Relaxed crystal structures

CuSn2Sb3 (P3m1), relaxed in r2SCAN:
{"group": "P3m1", "cell": {"a": 4.39, "c": 10.063}, "sites": [["Sb", "1a", 0, 0, 0], ["Sn", "1b", "1/3", "2/3", 0.1444], ["Sb", "1c", "2/3", "1/3", 0.3476], ["Sn", "1a", 0, 0, 0.4962], ["Sb", "1b", "1/3", "2/3", 0.7187], ["Cu", "1a", 0, 0, 0.7499]]}
